Relaxed point defects in ZnMgTi2O6 (R3)

Each is one defect in a periodic cell, named by the atoms that it adds and removes. Nearby atoms may have rearranged, and its site needn't be the most stable one. Unless it was free, the lattice is the bulk crystal's, which may come from another functional.

One O vacancy (Mg8O47Ti16Zn8), relaxed in r2SCAN:
79
Lattice="5.0603 8.7647 0 5.0603 -8.7647 0 0 5.8432 -9.2602" pbc="T T T"
Ti 5.195 8.777 -9.059
Ti 5.054 0.039 -8.96
Ti 7.591 4.349 -8.967
Ti 2.544 4.392 -8.952
O 5.795 1.53 -8.155
O 8.588 3 -8.167
O 6.075 -1.342 -8.141
O 3.393 -0.17 -8.132
O 3.536 3.028 -8.132
O 0.864 4.219 -8.139
O 5.923 4.21 -8.136
O 8.279 5.922 -8.146
O 3.212 5.966 -8.129
O 6.037 7.417 -8.126
O 5.75 10.302 -8.14
Zn 7.854 1.074 -7.845
Zn 5.059 -2.916 -7.304
Zn 2.538 1.476 -7.292
Zn 5.058 5.842 -7.31
Mg 5.131 2.886 -6.65
Mg 2.489 7.274 -6.59
Mg 7.59 7.31 -6.629
Mg 5.026 11.677 -6.65
O 4.355 -1.538 -5.712
O 6.735 0.123 -5.677
O 4.092 1.381 -5.715
O 1.811 2.843 -5.723
O 4.217 4.524 -5.723
O 9.272 4.54 -5.721
O 1.546 5.745 -5.712
O 6.609 5.773 -5.714
O 4.338 7.244 -5.74
O 6.751 8.921 -5.703
O 4.098 10.143 -5.707
O 6.864 2.881 -5.646
Ti 5.068 0.001 -4.924
Ti 2.539 4.364 -4.946
Ti 7.595 4.387 -4.926
Ti 5.044 8.77 -4.936
Ti 7.586 1.477 -4.411
Ti 5.064 -2.923 -4.33
Ti 2.525 1.445 -4.342
Ti 5.064 5.848 -4.346
O 6.051 -4.287 -3.504
O 3.394 -3.089 -3.494
O 5.738 -1.391 -3.491
O 3.516 0.109 -3.484
O 8.586 0.108 -3.521
O 0.864 1.287 -3.499
O 5.918 1.289 -3.497
O 3.213 3 -3.515
O 8.28 3.003 -3.505
O 6.048 4.509 -3.487
O 3.383 5.677 -3.523
O 5.745 7.377 -3.51
Zn 5.062 2.931 -2.763
Zn 5.055 -5.843 -2.712
Zn 2.53 -1.461 -2.69
Zn 7.595 -1.44 -2.716
Mg 5.059 0.03 -2.002
Mg 2.542 4.389 -2.033
Mg 7.605 4.388 -2.023
Mg 5.058 8.764 -2.04
O 4.352 -4.449 -1.074
O 6.754 -2.768 -1.08
O 4.099 -1.519 -1.067
O 1.819 -0.087 -1.094
O 6.887 -0.074 -1.085
O 9.286 1.608 -1.089
O 6.642 2.832 -1.09
O 1.558 2.858 -1.089
O 4.379 4.332 -1.109
O 6.772 6.005 -1.072
O 4.091 7.235 -1.097
O 4.2 1.651 -1.015
Ti 5.064 -2.908 -0.306
Ti 7.643 1.411 -0.297
Ti 2.483 1.453 -0.319
Ti 5.073 5.871 -0.323
